Relaxed surfaces of InPO4 (I41/amd)

Miller indices refer to the conventional cell with roughly a = 6.7 Å, c = 5.9 Å. A slab's termination, or an adsorbate's site, needn't be the most stable one. Unless it was free, the lattice is the bulk crystal's, which may come from another functional.

A (112) slab (20 In, 80 O and 20 P atoms), relaxed in r2SCAN:
120
Lattice="10.9802 0 0 5.3187 9.606 0 0 0 26.9132" pbc="T T F"
O 6.801 3.161 6.515
O 15.2 8 6.746
O 12.024 7.016 6.78
O 3.798 2.321 6.941
O 7.237 0.717 7.102
O 6.59 7.059 7.355
P 7.429 2.173 7.485
O 9.021 2.321 7.53
In 13.232 8.415 7.462
In 5.041 3.727 7.643
O 4.572 5.701 7.681
P 5.022 7.15 7.726
O 10.772 4.044 7.832
O 9.056 6.639 7.972
O 7.91 8.909 8.237
In 11.187 6.046 8.273
P 7.822 7.411 8.335
In 3.476 1.156 8.463
P 10.028 2.98 8.578
O 6.828 2.565 8.851
O 10.929 1.818 9.051
O 4.879 7.857 9.071
O 12.473 7.979 9.47
O 4.153 3.231 9.607
O 12.815 5.182 9.594
O 9.205 3.537 9.738
O 7.344 6.912 9.747
O 4.921 0.38 9.81
O 7.856 0.492 10.463
O 2.668 0.945 10.533
O 10.676 5.84 10.471
O 4.76 5.369 10.672
P 12.899 8.649 10.787
In 7.779 2.517 10.861
P 4.571 3.902 10.918
P 12.025 5.113 10.867
P 4.002 0.248 11.011
In 11.572 1.599 10.998
In 5.248 7.344 11.032
In 8.737 6.302 11.187
O 14.192 7.965 11.348
O 5.917 3.278 11.444
O 11.801 3.653 11.367
O 9.129 8.384 11.427
O 11.938 8.404 12.008
O 5.999 9.201 11.966
O 9.691 1.662 12.073
O 3.662 3.551 12.127
O 12.646 5.694 12.165
O 4.572 0.847 12.322
O 8.759 4.397 12.257
O 6.879 6.498 12.35
O 1.452 1.615 13.019
O 7.495 1.987 12.989
O 9.592 6.437 13.207
O 4.686 6.865 13.179
P 1.302 0.109 13.314
P 8.866 1.369 13.337
In 12.901 3.78 13.409
In 13.456 7.352 13.358
In 5.378 2.522 13.478
P 9.413 4.933 13.55
In 10.141 8.556 13.528
P 5.996 6.194 13.573
O 7.931 9.043 13.708
O 14.006 9.472 13.679
O 10.783 4.315 13.898
O 5.847 4.688 13.868
O 5.739 9.411 14.537
O 9.519 1.906 14.63
O 13.706 5.455 14.566
O 5.632 0.608 14.723
O 3.637 2.752 14.759
O 8.589 4.641 14.815
O 6.618 6.708 14.921
O 11.66 7.505 14.878
O 12.361 3.023 15.442
O 6.479 2.65 15.52
O 14.468 7.525 15.46
O 9.406 7.942 15.538
In 9.541 0 15.699
In 6.707 4.703 15.889
P 14.277 6.055 15.877
In 7.37 8.565 15.855
P 6.254 1.19 16.02
P 2.728 2.4 15.968
In 10.5 3.785 16.025
P 10.699 7.26 16.099
O 2.542 0.933 16.215
O 7.603 0.462 16.416
O 4.631 5.358 16.354
O 10.425 5.81 16.424
O 9.073 2.766 17.149
O 13.359 5.924 17.078
O 5.274 8.996 17.14
O 5.465 1.121 17.294
O 3.145 3.072 17.279
O 11.124 7.93 17.416
O 7.349 4.484 17.836
O 7.74 8.053 17.815
O 11.451 3.738 18.036
P 8.251 3.324 18.31
In 3.824 5.146 18.424
In 7.093 0.258 18.614
P 4.797 8.498 18.552
O 4.709 6.999 18.652
O 14.543 9.27 18.916
O 7.508 2.26 19.057
O 2.728 0.603 19.206
In 2.257 2.577 19.242
P 7.597 8.76 19.161
O 9.258 3.984 19.356
P 10.851 4.131 19.401
In 10.366 7.495 19.423
O 6.029 8.851 19.531
O 11.044 5.587 19.784
O 3.501 3.982 19.945
O 8.399 7.91 20.14
O 11.576 8.892 20.106
O 11.478 3.143 20.372

A (101) slab (6 In, 24 O and 6 P atoms), relaxed in r2SCAN:
36
Lattice="5.5751 0 0 -1.5626 5.3517 0 0 0 26.5115" pbc="T T F"
O 2.988 2.475 7.295
O -1.094 4.466 7.295
In 1.509 0.959 7.466
O -0.103 2.167 7.833
O 1.613 5.06 7.939
P 4.22 3.106 7.954
P 1.447 5.185 9.437
O 4.098 3.197 9.527
O 1.763 0.768 9.615
O 4.265 0.382 10.163
O 1.272 3.826 10.163
In 0.125 1.997 10.492
In 2.975 4.039 11.601
O 0.463 0.255 12.049
O 1.891 2.16 12.049
O 4.661 2.776 12.226
O 1.393 5.226 12.628
P 1.728 0.794 12.729
P 4.522 2.88 13.782
O 3.295 3.799 13.884
O 1.59 0.898 14.286
O 4.359 1.514 14.463
O 0.213 3.419 14.463
In 1.713 4.986 14.91
In 0.551 1.677 16.02
O 1.985 3.292 16.349
O 3.416 5.199 16.349
O 4.487 2.906 16.897
O 2.152 0.476 16.984
P 3.24 3.841 17.075
P 2.03 0.568 18.558
O 3.074 3.965 18.573
O 0.778 1.507 18.679
In 4.742 2.715 19.045
O 3.262 1.199 19.216
O 0.207 4.56 19.216
